Relaxed point defects in CrSi (P4/nmm)

Each is one defect in a periodic cell, named by the atoms that it adds and removes. Nearby atoms may have rearranged, and its site needn't be the most stable one. Unless it was free, the lattice is the bulk crystal's, which may come from another functional.

Sb in place of one Cr atom (Cr31SbSi32), relaxed in PBEsol:
64
Lattice="5.9884 5.9884 -5.1341 5.9884 -5.9884 -5.1341 -5.9884 -5.9884 -5.1341" pbc="T T T"
Si 3.74 -5.24 -12.164
Si 6.737 -2.243 -12.164
Si 3.691 -2.194 -12.111
Cr 2.247 -6.728 -10.99
Cr 2.247 -3.752 -10.99
Cr 5.226 -3.729 -11.017
Cr 0.749 -5.24 -9.555
Cr 3.746 -5.24 -9.567
Cr 3.786 -2.289 -9.566
Cr 6.737 -2.248 -9.567
Sb 0.749 0.749 -9.555
Cr 6.737 0.749 -9.555
Cr 0.749 -8.192 -9.527
Cr 0.749 -2.288 -9.527
Cr 3.785 0.749 -9.527
Cr 9.689 0.749 -9.527
Si -0.757 -6.717 -8.397
Si 2.254 -6.717 -8.397
Si -0.757 -3.763 -8.397
Si 2.254 -3.763 -8.397
Si 5.246 -3.749 -8.41
Si 5.26 -0.757 -8.397
Si 8.214 -0.757 -8.397
Si -0.907 -9.573 -8.346
Si -0.907 -0.907 -8.346
Si 2.404 -0.907 -8.346
Si -2.246 -5.24 -6.988
Si 0.749 -5.24 -7.001
Si 3.743 -5.24 -6.988
Si -2.297 -2.297 -6.977
Si 3.794 -2.297 -6.977
Si 0.749 -2.248 -7.03
Si 6.737 -2.246 -6.988
Si 3.745 0.749 -7.03
Si 6.737 0.749 -7.001
Si 6.737 3.743 -6.988
Si 3.794 3.794 -6.977
Si 0.749 0.749 -6.865
Cr -3.732 -6.748 -5.876
Cr -0.74 -6.738 -5.856
Cr 2.237 -6.738 -5.856
Cr -3.732 -3.732 -5.876
Cr -0.74 -3.741 -5.856
Cr 2.237 -3.741 -5.856
Cr 5.229 -3.732 -5.876
Cr -0.763 -0.763 -5.883
Cr 2.26 -0.763 -5.883
Cr 5.239 -0.74 -5.856
Cr 5.239 2.237 -5.856
Cr 2.26 2.26 -5.883
Cr -2.203 -2.203 -4.432
Cr 0.749 -2.243 -4.433
Cr 3.7 -2.203 -4.432
Cr 0.749 0.749 -4.402
Cr 3.74 0.749 -4.433
Cr 3.7 3.7 -4.432
Si -0.729 -3.735 -3.262
Si 2.226 -3.735 -3.262
Si -0.742 -0.742 -3.276
Si 2.239 -0.742 -3.276
Si 2.239 2.239 -3.276
Si -3.584 -3.584 -3.212
Si 0.749 0.749 -1.975
Cr -0.76 -0.76 -0.742

Sb in place of one Si atom (Cr32SbSi31), relaxed in PBEsol:
64
Lattice="5.9884 5.9884 -5.1341 5.9884 -5.9884 -5.1341 -5.9884 -5.9884 -5.1341" pbc="T T T"
Si 3.721 -5.24 -12.138
Si 3.719 -2.222 -12.141
Si 6.737 -2.224 -12.138
Cr 2.24 -6.738 -10.985
Cr 2.24 -3.742 -10.985
Cr 5.178 -3.681 -10.959
Cr 0.749 -8.228 -9.551
Cr 0.749 -5.24 -9.553
Cr 0.749 -2.252 -9.551
Cr 3.759 -2.262 -9.557
Cr 0.749 0.749 -9.567
Cr 3.749 0.749 -9.551
Cr 6.737 0.749 -9.553
Cr 9.725 0.749 -9.551
Cr 3.734 -5.24 -9.545
Cr 6.737 -2.237 -9.545
Si -0.814 -9.666 -8.444
Si -0.748 -6.73 -8.399
Si 2.245 -6.73 -8.399
Si -0.748 -3.75 -8.399
Si 2.245 -3.75 -8.399
Si 5.246 -3.749 -8.391
Si -0.814 -0.814 -8.444
Si 2.311 -0.814 -8.444
Si 5.247 -0.748 -8.399
Si 8.227 -0.748 -8.399
Si -2.245 -5.24 -7.002
Si 0.749 -5.24 -7.001
Si 3.743 -5.24 -7.002
Si -2.269 -2.269 -7.007
Si 0.749 -2.268 -7.003
Si 3.766 -2.269 -7.007
Si 6.737 -2.245 -7.002
Sb 0.749 0.749 -6.988
Si 3.765 0.749 -7.003
Si 6.737 0.749 -7.001
Si 6.737 3.743 -7.002
Si 3.766 3.766 -7.007
Cr -3.747 -6.733 -5.854
Cr -0.75 -6.731 -5.851
Cr 2.247 -6.731 -5.851
Cr -3.747 -3.747 -5.854
Cr -0.75 -3.748 -5.851
Cr 2.247 -3.748 -5.851
Cr 5.244 -3.747 -5.854
Cr 5.246 -0.75 -5.851
Cr 5.246 2.247 -5.851
Cr -0.81 -0.81 -5.825
Cr 2.307 -0.81 -5.825
Cr 2.307 2.307 -5.825
Cr 0.749 -2.254 -4.411
Cr -2.229 -2.229 -4.423
Cr 3.726 -2.229 -4.423
Cr 0.749 0.749 -4.361
Cr 3.752 0.749 -4.411
Cr 3.726 3.726 -4.423
Si -3.678 -3.678 -3.31
Si -0.741 -3.743 -3.265
Si 2.238 -3.743 -3.265
Si -0.742 -0.742 -3.256
Si 2.239 -0.742 -3.256
Si 2.239 2.239 -3.256
Si 0.749 0.749 -1.872
Cr -0.744 -0.744 -0.72
